Relaxed crystal structures

Sr5GeSb2 (Pnma), relaxed in r2SCAN+rVV10:
{"group": "Pnma", "cell": {"a": 13.579, "b": 9.879, "c": 8.472}, "sites": [["Sr", "4c", 0.0002, 0.25, 0.0511], ["Sr", "4c", 0.1941, 0.25, 0.6571], ["Sr", "4c", 0.285, 0.25, 0.1794], ["Sr", "8d", 0.0838, 0.5248, 0.3306], ["Ge", "4c", 0.0064, 0.25, 0.4468], ["Sb", "8d", 0.1695, 0.0047, 0.9527]]}

KSrSb (P4/nmm), relaxed in r2SCAN+rVV10:
{"group": "P4/nmm", "origin": 2, "cell": {"a": 5.572, "c": 8.358}, "sites": [["Sr", "2a", 0.75, 0.25, 0], ["K", "2c", 0.25, 0.25, 0.6249], ["Sb", "2c", 0.25, 0.25, 0.2109]]}

RbSrSb (P4/nmm), relaxed in r2SCAN+rVV10:
{"group": "P4/nmm", "origin": 2, "cell": {"a": 5.622, "c": 8.544}, "sites": [["Sr", "2a", 0.75, 0.25, 0], ["Rb", "2c", 0.25, 0.25, 0.6288], ["Sb", "2c", 0.25, 0.25, 0.2037]]}

Sr4GeTe2 (I-42d), relaxed in r2SCAN+rVV10:
{"group": "I-42d", "cell": {"a": 9.737, "c": 10.01}, "sites": [["Sr", "16e", 0.0654, 0.3117, 0.9566], ["Te", "8d", 0.3893, 0.25, 0.125], ["Ge", "4a", 0, 0, 0]]}

NaSrSb (Pnma), relaxed in r2SCAN+rVV10:
{"group": "Pnma", "cell": {"a": 8.219, "b": 4.86, "c": 9.481}, "sites": [["Sr", "4c", 0.0344, 0.25, 0.1836], ["Na", "4c", 0.1377, 0.25, 0.5618], ["Sb", "4c", 0.2515, 0.25, 0.8798]]}

NaSrSb (P63/mmc), relaxed in r2SCAN+rVV10:
{"group": "P6_3/mmc", "cell": {"a": 5.144, "c": 8.062}, "sites": [["Sr", "2a", 0, 0, 0], ["Na", "2c", "1/3", "2/3", 0.25], ["Sb", "2d", "1/3", "2/3", 0.75]]}
